Relaxed structures from a DFT study of EtOH adsorbed on hydroxylated bixbyite Y2O3(111), with 3.1 bridging OH per nm²

They can include metastable forms and reference structures, such as a clean host or a free molecule. Learned potentials proposed many of the starting structures, and made any amorphous part.

A slab (C2H18O79Y48), relaxed in r2SCAN+rVV10 with the first 49 atoms held:
147
Lattice="14.9658 0 0 -7.4829 12.9608 0 0 0 32" pbc="T T F"
H -1.825 3.313 5.002
H 5.525 9.718 5.001
H -3.696 12.884 5
H 0.259 6.599 5.153
H -1.896 9.438 5.152
H 1.629 9.884 5.155
O -1.912 3.443 5.949
O 5.454 9.578 5.948
O -3.539 12.895 5.947
O 0.044 6.606 6.089
O -1.782 9.615 6.089
O 1.737 9.692 6.09
O 3.625 6.319 6.573
O -3.821 6.657 6.573
O 0.195 12.936 6.573
O 10.947 0.073 6.771
O 9.253 3.142 6.771
O 2.075 3.438 6.77
O 5.58 3.372 6.772
O 7.615 6.438 6.772
O 9.425 9.44 6.77
Y -1.958 5.545 7.085
Y 3.656 8.487 7.086
Y -1.699 11.879 7.085
Y 3.739 2.058 7.239
Y 7.326 2.067 7.162
Y 11.31 2.204 7.24
Y 9.509 5.306 7.162
Y 5.612 5.577 7.162
Y 7.397 8.688 7.24
Y 1.765 5.472 7.426
Y -0.001 8.637 7.362
Y -3.624 8.691 7.426
Y 1.857 11.748 7.427
Y 0.221 2.395 7.503
Y -5.519 11.567 7.505
Y 5.295 11.95 7.504
O 1.839 0.818 7.775
O 13.335 1.179 7.775
O 7.274 10.954 7.776
O 5.481 0.798 8.087
O 11.531 4.343 8.086
O -0.264 4.528 8.118
O 5.435 7.81 8.087
O 3.69 10.464 8.118
O -3.429 10.92 8.118
O -1.657 7.545 8.301
O 1.773 7.75 8.301
O -0.12 10.617 8.302
O 7.564 2.313 9.306
O 5.692 5.239 9.306
O 9.162 5.385 9.3
O 11.029 1.925 9.471
O 3.638 2.438 9.479
O 7.77 8.582 9.473
O 2.041 5.155 9.644
O -4.047 8.614 9.645
O 1.986 12.156 9.64
O 0.234 2.145 9.737
O -5.722 11.679 9.743
O 5.504 12.082 9.735
Y 2.097 0.941 10.098
Y 13.095 1.343 10.11
Y 7.255 10.662 10.118
Y 5.615 1.35 10.186
Y 10.992 4.197 10.187
Y 5.828 7.423 10.188
Y 0.002 4.327 10.329
Y -3.719 10.768 10.35
Y 3.731 10.804 10.326
Y 7.477 4.321 10.359
Y 9.137 1.228 10.461
Y 3.965 4.445 10.488
Y 1.864 7.294 10.538
Y 9.335 7.29 10.471
Y -2.113 7.675 10.532
Y 0.216 10.939 10.533
O -0.229 6.482 10.917
O 1.965 9.524 10.913
O -1.727 9.884 10.883
O 4.03 0.023 11.033
O 12.932 3.468 11.006
O 5.484 9.462 11.008
O 7.181 0.082 11.209
O 11.294 6.186 11.169
O 3.934 6.701 11.188
O 5.779 3.229 11.393
O 9.273 3.388 11.382
O 7.37 6.324 11.384
O 13.185 0.865 12.349
O 7.621 10.988 12.349
O 1.65 1.085 12.36
O 0.272 4.127 12.54
O 3.761 11.138 12.536
O 9.565 0.835 12.56
O 3.431 4.282 12.588
O 9.435 7.834 12.55
O -3.979 10.678 12.608
O 1.63 7.469 12.847
O -1.874 7.782 12.825
O 0.208 10.717 12.843
Y 2.168 9.655 13.146
Y -1.759 3.166 13.215
Y -0.229 6.255 13.172
Y -1.894 9.929 13.224
Y 5.624 9.854 13.214
Y -3.97 12.93 13.182
Y 7.466 12.946 13.296
Y 3.643 6.434 13.425
Y -3.779 6.579 13.438
Y 0.211 12.957 13.393
Y 9.368 3.076 13.537
Y 5.447 3.332 13.539
Y 7.625 6.578 13.537
Y 11.344 0.154 13.576
Y 1.943 3.104 13.589
Y 9.2 9.682 13.607
O 7.365 2.193 13.909
O -2.084 5.193 13.866
O 9.36 5.255 13.901
O 5.695 5.493 13.919
O 4.001 8.575 13.868
O 3.806 1.955 14.083
O 11.356 2.318 14.091
O 7.265 8.673 14.084
O -1.94 12.272 14.075
O -0.05 2.033 14.563
O 5.74 11.902 14.569
O -5.712 11.992 14.566
O 1.901 5.209 14.705
O 2.037 12.062 14.714
O -4.156 8.49 14.752
H -1.914 11.878 14.962
H 0.415 7.989 15.225
H -3.451 8.842 15.319
O -1.634 9.774 15.392
H -0.281 2.047 15.495
H 5.844 11.688 15.5
H -5.589 12.172 15.501
H 1.771 5.384 15.641
H -1.09 7.16 15.745
H 1.938 11.9 15.656
C -0.301 7.859 16.05
C -0.915 9.209 16.428
H -0.095 9.876 16.758
H 0.245 7.413 16.887
H -1.55 9.055 17.318

A slab (C2H18O79Y48), relaxed in r2SCAN+rVV10 with the first 49 atoms held:
147
Lattice="14.9658 0 0 -7.4829 12.9608 0 0 0 32" pbc="T T F"
H -1.825 3.313 5.002
H 5.525 9.718 5.001
H -3.696 12.884 5
H 0.259 6.599 5.153
H -1.896 9.438 5.152
H 1.629 9.884 5.155
O -1.912 3.443 5.949
O 5.454 9.578 5.948
O -3.539 12.895 5.947
O 0.044 6.606 6.089
O -1.782 9.615 6.089
O 1.737 9.692 6.09
O 3.625 6.319 6.573
O -3.821 6.657 6.573
O 0.195 12.936 6.573
O 10.947 0.073 6.771
O 9.253 3.142 6.771
O 2.075 3.438 6.77
O 5.58 3.372 6.772
O 7.615 6.438 6.772
O 9.425 9.44 6.77
Y -1.958 5.545 7.085
Y 3.656 8.487 7.086
Y -1.699 11.879 7.085
Y 3.739 2.058 7.239
Y 7.326 2.067 7.162
Y 11.31 2.204 7.24
Y 9.509 5.306 7.162
Y 5.612 5.577 7.162
Y 7.397 8.688 7.24
Y 1.765 5.472 7.426
Y -0.001 8.637 7.362
Y -3.624 8.691 7.426
Y 1.857 11.748 7.427
Y 0.221 2.395 7.503
Y -5.519 11.567 7.505
Y 5.295 11.95 7.504
O 1.839 0.818 7.775
O 13.335 1.179 7.775
O 7.274 10.954 7.776
O 5.481 0.798 8.087
O 11.531 4.343 8.086
O -0.264 4.528 8.118
O 5.435 7.81 8.087
O 3.69 10.464 8.118
O -3.429 10.92 8.118
O -1.657 7.545 8.301
O 1.773 7.75 8.301
O -0.12 10.617 8.302
O 7.579 2.302 9.307
O 5.717 5.237 9.3
O 9.173 5.388 9.304
O 11.034 1.926 9.48
O 3.646 2.434 9.471
O 7.776 8.585 9.472
O 2.044 5.147 9.643
O -4.05 8.616 9.635
O 1.995 12.137 9.649
O 0.234 2.157 9.741
O -5.739 11.688 9.735
O 5.5 12.08 9.737
Y 2.103 0.948 10.11
Y 13.099 1.344 10.114
Y 7.25 10.665 10.111
Y 5.625 1.329 10.188
Y 10.999 4.19 10.19
Y 5.839 7.418 10.183
Y 0.013 4.333 10.347
Y -3.747 10.795 10.323
Y 3.734 10.79 10.33
Y 7.489 4.31 10.357
Y 9.137 1.208 10.486
Y 3.982 4.431 10.464
Y 1.875 7.267 10.544
Y 9.334 7.294 10.469
Y -2.127 7.696 10.514
Y 0.233 10.923 10.54
O -0.246 6.511 10.875
O 1.977 9.49 10.928
O -1.754 9.92 10.905
O 4.025 0.02 11.009
O 12.948 3.475 11.018
O 5.493 9.458 11.009
O 7.194 0.046 11.191
O 11.296 6.196 11.168
O 3.958 6.688 11.171
O 5.796 3.216 11.382
O 9.282 3.387 11.392
O 7.386 6.326 11.383
O 7.617 10.987 12.349
O 13.187 0.866 12.351
O 1.65 1.111 12.354
O 3.441 4.26 12.544
O -4.05 10.659 12.535
O 3.757 11.113 12.545
O 9.542 0.826 12.581
O 0.293 4.19 12.611
O 9.448 7.85 12.563
O -1.919 7.832 12.831
O 1.659 7.368 12.882
O 0.206 10.621 12.865
Y -0.326 6.321 13.146
Y -1.973 10.03 13.141
Y -1.756 3.161 13.224
Y 2.18 9.6 13.156
Y 5.625 9.858 13.214
Y -3.865 12.894 13.214
Y 0 0.001 13.29
Y 3.71 6.402 13.408
Y -3.8 6.583 13.405
Y 0.1 12.897 13.429
Y 9.363 3.046 13.543
Y 5.466 3.309 13.531
Y 7.634 6.577 13.534
Y 11.317 0.139 13.577
Y 1.99 3.065 13.572
Y 9.166 9.727 13.573
O -2.155 5.19 13.826
O 7.359 2.179 13.922
O 9.364 5.261 13.919
O 5.733 5.471 13.914
O 4.032 8.545 13.855
O -1.941 12.151 13.87
O 3.835 1.951 14.095
O 11.36 2.305 14.105
O 7.275 8.676 14.101
O -0.035 2.036 14.57
O 5.748 11.902 14.564
O -5.699 11.984 14.564
O -3.979 8.689 14.721
O 2.018 12.024 14.722
O 2.447 4.985 15.024
H 1.22 5.836 15.378
H -0.254 2.029 15.505
O 0.351 6.372 15.451
H 5.854 11.692 15.496
H -5.572 12.174 15.497
H -3.828 8.702 15.669
H 1.946 11.88 15.669
H 2.924 4.824 15.844
H -2.113 7.083 16.025
H -0.922 4.919 16.209
C -0.437 5.851 16.523
C -1.488 6.868 16.895
H -1.026 7.799 17.23
H 0.219 5.64 17.377
H -2.132 6.487 17.691

A slab (C2H18O79Y48), relaxed in r2SCAN+rVV10 with the first 49 atoms held:
147
Lattice="14.9658 0 0 -7.4829 12.9608 0 0 0 32" pbc="T T F"
H -1.825 3.313 5.002
H 5.525 9.718 5.001
H -3.696 12.884 5
H 0.259 6.599 5.153
H -1.896 9.438 5.152
H 1.629 9.884 5.155
O -1.912 3.443 5.949
O 5.454 9.578 5.948
O -3.539 12.895 5.947
O 0.044 6.606 6.089
O -1.782 9.615 6.089
O 1.737 9.692 6.09
O 3.625 6.319 6.573
O -3.821 6.657 6.573
O 0.195 12.936 6.573
O 10.947 0.073 6.771
O 9.253 3.142 6.771
O 2.075 3.438 6.77
O 5.58 3.372 6.772
O 7.615 6.438 6.772
O 9.425 9.44 6.77
Y -1.958 5.545 7.085
Y 3.656 8.487 7.086
Y -1.699 11.879 7.085
Y 3.739 2.058 7.239
Y 7.326 2.067 7.162
Y 11.31 2.204 7.24
Y 9.509 5.306 7.162
Y 5.612 5.577 7.162
Y 7.397 8.688 7.24
Y 1.765 5.472 7.426
Y -0.001 8.637 7.362
Y -3.624 8.691 7.426
Y 1.857 11.748 7.427
Y 0.221 2.395 7.503
Y -5.519 11.567 7.505
Y 5.295 11.95 7.504
O 1.839 0.818 7.775
O 13.335 1.179 7.775
O 7.274 10.954 7.776
O 5.481 0.798 8.087
O 11.531 4.343 8.086
O -0.264 4.528 8.118
O 5.435 7.81 8.087
O 3.69 10.464 8.118
O -3.429 10.92 8.118
O -1.657 7.545 8.301
O 1.773 7.75 8.301
O -0.12 10.617 8.302
O 7.579 2.303 9.307
O 5.717 5.237 9.3
O 9.173 5.388 9.304
O 11.033 1.926 9.48
O 3.646 2.435 9.472
O 7.776 8.585 9.472
O 2.044 5.147 9.644
O -4.05 8.616 9.635
O 1.995 12.137 9.649
O 0.234 2.157 9.741
O -5.739 11.688 9.735
O 5.5 12.08 9.737
Y 2.103 0.948 10.11
Y 13.099 1.343 10.112
Y 7.25 10.665 10.111
Y 5.625 1.329 10.188
Y 10.999 4.191 10.19
Y 5.839 7.418 10.183
Y 0.013 4.334 10.346
Y -3.747 10.795 10.323
Y 3.734 10.79 10.33
Y 7.489 4.31 10.357
Y 9.137 1.209 10.486
Y 3.982 4.431 10.465
Y 1.874 7.266 10.544
Y 9.334 7.294 10.47
Y -2.126 7.696 10.515
Y 0.233 10.924 10.54
O -0.248 6.51 10.877
O 1.977 9.49 10.927
O -1.754 9.921 10.905
O 4.025 0.02 11.01
O 12.948 3.475 11.015
O 5.493 9.458 11.01
O 7.195 0.047 11.191
O 11.296 6.197 11.168
O 3.958 6.688 11.17
O 5.796 3.217 11.383
O 9.283 3.388 11.392
O 7.386 6.326 11.384
O 13.186 0.866 12.35
O 7.617 10.986 12.35
O 1.65 1.112 12.354
O 3.44 4.26 12.547
O -4.05 10.66 12.536
O 3.756 11.113 12.546
O 9.543 0.828 12.581
O 0.292 4.19 12.611
O 9.448 7.851 12.564
O -1.916 7.833 12.833
O 1.66 7.368 12.874
O 0.207 10.623 12.866
Y -1.972 10.032 13.139
Y -1.754 3.158 13.218
Y -0.326 6.318 13.15
Y 2.179 9.598 13.153
Y 5.625 9.858 13.215
Y -3.865 12.896 13.215
Y 0 0.001 13.29
Y 3.708 6.402 13.408
Y -3.799 6.585 13.408
Y 0.101 12.899 13.429
Y 9.364 3.048 13.543
Y 5.466 3.309 13.532
Y 7.634 6.577 13.535
Y 11.317 0.14 13.578
Y 1.987 3.067 13.575
Y 9.166 9.728 13.573
O -2.158 5.188 13.824
O 7.36 2.181 13.922
O 9.364 5.263 13.921
O 5.732 5.471 13.916
O 4.031 8.545 13.857
O -1.941 12.152 13.87
O 3.832 1.953 14.099
O 11.362 2.307 14.105
O 7.275 8.676 14.102
O -0.034 2.027 14.563
O 5.748 11.901 14.563
O -5.699 11.984 14.564
O -3.976 8.687 14.724
O 2.017 12.031 14.725
O 2.436 5.001 15.029
H 1.214 5.879 15.418
O 0.354 6.429 15.443
H -0.258 2.055 15.497
H 5.856 11.696 15.495
H -5.575 12.179 15.496
H -3.833 8.701 15.674
H 1.946 11.886 15.672
H 2.931 4.83 15.836
H -1.297 4.349 16.071
C -0.368 6.19 16.648
H -1.305 6.748 16.562
H 0.269 4.146 16.906
C -0.66 4.72 16.876
H 0.195 6.61 17.491
H -1.18 4.58 17.826

A slab (C2H18O79Y48), relaxed in r2SCAN+rVV10 with the first 49 atoms held:
147
Lattice="14.9658 0 0 -7.4829 12.9608 0 0 0 32" pbc="T T F"
H -1.825 3.313 5.002
H 5.525 9.718 5.001
H -3.696 12.884 5
H 0.259 6.599 5.153
H -1.896 9.438 5.152
H 1.629 9.884 5.155
O -1.912 3.443 5.949
O 5.454 9.578 5.948
O -3.539 12.895 5.947
O 0.044 6.606 6.089
O -1.782 9.615 6.089
O 1.737 9.692 6.09
O 3.625 6.319 6.573
O -3.821 6.657 6.573
O 0.195 12.936 6.573
O 10.947 0.073 6.771
O 9.253 3.142 6.771
O 2.075 3.438 6.77
O 5.58 3.372 6.772
O 7.615 6.438 6.772
O 9.425 9.44 6.77
Y -1.958 5.545 7.085
Y 3.656 8.487 7.086
Y -1.699 11.879 7.085
Y 3.739 2.058 7.239
Y 7.326 2.067 7.162
Y 11.31 2.204 7.24
Y 9.509 5.306 7.162
Y 5.612 5.577 7.162
Y 7.397 8.688 7.24
Y 1.765 5.472 7.426
Y -0.001 8.637 7.362
Y -3.624 8.691 7.426
Y 1.857 11.748 7.427
Y 0.221 2.395 7.503
Y -5.519 11.567 7.505
Y 5.295 11.95 7.504
O 1.839 0.818 7.775
O 13.335 1.179 7.775
O 7.274 10.954 7.776
O 5.481 0.798 8.087
O 11.531 4.343 8.086
O -0.264 4.528 8.118
O 5.435 7.81 8.087
O 3.69 10.464 8.118
O -3.429 10.92 8.118
O -1.657 7.545 8.301
O 1.773 7.75 8.301
O -0.12 10.617 8.302
O 7.572 2.312 9.308
O 5.703 5.243 9.308
O 9.173 5.399 9.308
O 11.025 1.928 9.477
O 3.642 2.443 9.478
O 7.778 8.581 9.479
O 2.045 5.156 9.642
O -4.039 8.607 9.645
O 1.992 12.148 9.644
O 0.23 2.148 9.732
O -5.736 11.683 9.736
O 5.506 12.079 9.735
Y 2.102 0.946 10.115
Y 13.094 1.345 10.111
Y 7.254 10.662 10.116
Y 5.618 1.341 10.19
Y 10.993 4.189 10.189
Y 5.835 7.422 10.19
Y 0.005 4.32 10.323
Y -3.739 10.794 10.322
Y 3.734 10.8 10.322
Y 7.483 4.315 10.357
Y 9.132 1.214 10.491
Y 3.973 4.44 10.485
Y 1.874 7.292 10.533
Y 9.344 7.296 10.487
Y -2.103 7.685 10.536
Y 0.226 10.935 10.535
O -0.225 6.486 10.909
O 1.975 9.518 10.909
O -1.751 9.907 10.909
O 4.027 0.021 11.009
O 12.932 3.475 11.005
O 5.493 9.461 11.019
O 7.188 0.059 11.189
O 11.313 6.193 11.191
O 3.942 6.701 11.184
O 5.787 3.23 11.393
O 9.273 3.392 11.391
O 7.386 6.33 11.394
O 13.188 0.873 12.34
O 1.648 1.105 12.35
O 7.625 10.956 12.361
O 0.276 4.122 12.528
O -4.045 10.656 12.53
O 3.77 11.127 12.531
O 9.536 0.827 12.588
O 3.438 4.285 12.584
O 9.462 7.839 12.591
O 1.64 7.463 12.855
O -1.837 7.804 12.853
O 0.198 10.641 12.852
Y -0.205 6.237 13.147
Y 2.175 9.654 13.145
Y -1.969 10.015 13.148
Y -1.757 3.154 13.214
Y 5.607 9.893 13.221
Y -3.866 12.906 13.221
Y 7.476 12.954 13.295
Y 3.651 6.425 13.416
Y -3.734 6.576 13.424
Y 0.09 12.903 13.427
Y 9.357 3.043 13.541
Y 5.452 3.328 13.545
Y 7.652 6.554 13.542
Y 11.332 0.146 13.584
Y 1.951 3.078 13.572
Y 9.201 9.733 13.572
O 7.348 2.189 13.923
O -2.066 5.197 13.87
O 9.392 5.26 13.921
O 5.711 5.501 13.933
O 4.024 8.564 13.858
O -1.946 12.146 13.871
O 3.815 1.969 14.095
O 11.357 2.316 14.09
O 7.299 8.656 14.174
O 5.742 11.964 14.522
O -0.044 2.037 14.554
O -5.688 11.978 14.555
O 1.885 5.215 14.696
O -3.897 8.72 14.695
O 2.024 11.972 14.695
H 5.845 11.475 15.358
H -0.289 2.007 15.483
H 6.683 9.213 15.502
H -5.61 12.152 15.497
H 1.795 5.336 15.645
H -3.751 8.735 15.645
H 1.974 11.841 15.646
O 6.15 9.796 16.142
H 3.51 10.064 16.244
H 4.989 8.099 16.302
C 5.246 8.99 16.887
C 3.996 9.788 17.183
H 4.243 10.701 17.73
H 5.722 8.666 17.822
H 3.294 9.207 17.785

A slab (C2H18O79Y48), relaxed in r2SCAN+rVV10 with the first 49 atoms held:
147
Lattice="14.9658 0 0 -7.4829 12.9608 0 0 0 32" pbc="T T F"
H -1.825 3.313 5.002
H 5.525 9.718 5.001
H -3.696 12.884 5
H 0.259 6.599 5.153
H -1.896 9.438 5.152
H 1.629 9.884 5.155
O -1.912 3.443 5.949
O 5.454 9.578 5.948
O -3.539 12.895 5.947
O 0.044 6.606 6.089
O -1.782 9.615 6.089
O 1.737 9.692 6.09
O 3.625 6.319 6.573
O -3.821 6.657 6.573
O 0.195 12.936 6.573
O 10.947 0.073 6.771
O 9.253 3.142 6.771
O 2.075 3.438 6.77
O 5.58 3.372 6.772
O 7.615 6.438 6.772
O 9.425 9.44 6.77
Y -1.958 5.545 7.085
Y 3.656 8.487 7.086
Y -1.699 11.879 7.085
Y 3.739 2.058 7.239
Y 7.326 2.067 7.162
Y 11.31 2.204 7.24
Y 9.509 5.306 7.162
Y 5.612 5.577 7.162
Y 7.397 8.688 7.24
Y 1.765 5.472 7.426
Y -0.001 8.637 7.362
Y -3.624 8.691 7.426
Y 1.857 11.748 7.427
Y 0.221 2.395 7.503
Y -5.519 11.567 7.505
Y 5.295 11.95 7.504
O 1.839 0.818 7.775
O 13.335 1.179 7.775
O 7.274 10.954 7.776
O 5.481 0.798 8.087
O 11.531 4.343 8.086
O -0.264 4.528 8.118
O 5.435 7.81 8.087
O 3.69 10.464 8.118
O -3.429 10.92 8.118
O -1.657 7.545 8.301
O 1.773 7.75 8.301
O -0.12 10.617 8.302
O 7.579 2.303 9.307
O 5.717 5.237 9.3
O 9.173 5.388 9.304
O 11.034 1.926 9.48
O 3.646 2.434 9.472
O 7.777 8.585 9.472
O 2.044 5.147 9.643
O -4.05 8.616 9.635
O 1.995 12.137 9.649
O 0.234 2.157 9.741
O -5.739 11.688 9.735
O 5.5 12.08 9.737
Y 2.103 0.948 10.11
Y 13.099 1.344 10.114
Y 7.25 10.665 10.111
Y 5.625 1.329 10.188
Y 10.999 4.19 10.19
Y 5.839 7.418 10.183
Y 0.013 4.333 10.346
Y -3.747 10.795 10.323
Y 3.734 10.79 10.33
Y 7.49 4.31 10.357
Y 9.137 1.208 10.486
Y 3.982 4.431 10.464
Y 1.875 7.267 10.543
Y 9.334 7.294 10.47
Y -2.127 7.696 10.514
Y 0.233 10.923 10.54
O -0.246 6.512 10.874
O 1.977 9.49 10.928
O -1.754 9.92 10.905
O 4.025 0.02 11.009
O 12.948 3.476 11.018
O 5.493 9.458 11.009
O 7.194 0.047 11.191
O 11.296 6.196 11.168
O 3.958 6.688 11.171
O 5.796 3.217 11.382
O 9.282 3.387 11.392
O 7.386 6.326 11.383
O 7.616 10.988 12.349
O 13.186 0.867 12.352
O 1.65 1.111 12.354
O 3.441 4.26 12.545
O -4.05 10.66 12.535
O 3.757 11.113 12.545
O 9.542 0.826 12.581
O 0.293 4.19 12.611
O 9.448 7.85 12.563
O -1.919 7.832 12.832
O 1.66 7.368 12.88
O 0.206 10.622 12.865
Y -0.326 6.322 13.145
Y -1.973 10.031 13.141
Y -1.756 3.162 13.225
Y 2.18 9.601 13.155
Y 5.625 9.858 13.214
Y -3.865 12.895 13.214
Y 0 0.002 13.29
Y 3.71 6.402 13.408
Y -3.8 6.583 13.407
Y 0.1 12.898 13.429
Y 9.363 3.046 13.543
Y 5.466 3.309 13.531
Y 7.634 6.577 13.534
Y 11.316 0.14 13.577
Y 1.99 3.065 13.572
Y 9.165 9.728 13.572
O -2.153 5.191 13.828
O 7.359 2.179 13.922
O 9.364 5.262 13.919
O 5.733 5.471 13.914
O 4.032 8.545 13.855
O -1.941 12.151 13.87
O 3.834 1.951 14.095
O 11.36 2.306 14.104
O 7.275 8.677 14.1
O -0.036 2.037 14.569
O 5.748 11.902 14.564
O -5.7 11.985 14.564
O -3.981 8.69 14.722
O 2.018 12.024 14.722
O 2.445 4.984 15.025
H 1.221 5.836 15.38
O 0.358 6.383 15.447
H -0.255 2.03 15.505
H 5.853 11.692 15.496
H -5.572 12.174 15.497
H -3.833 8.707 15.671
H 1.946 11.88 15.669
H 2.922 4.822 15.844
H -2.078 7.169 16.009
H -0.948 4.971 16.226
C -0.44 5.895 16.527
C -1.465 6.944 16.885
H -0.979 7.865 17.214
H 0.21 5.679 17.383
H -2.123 6.589 17.68
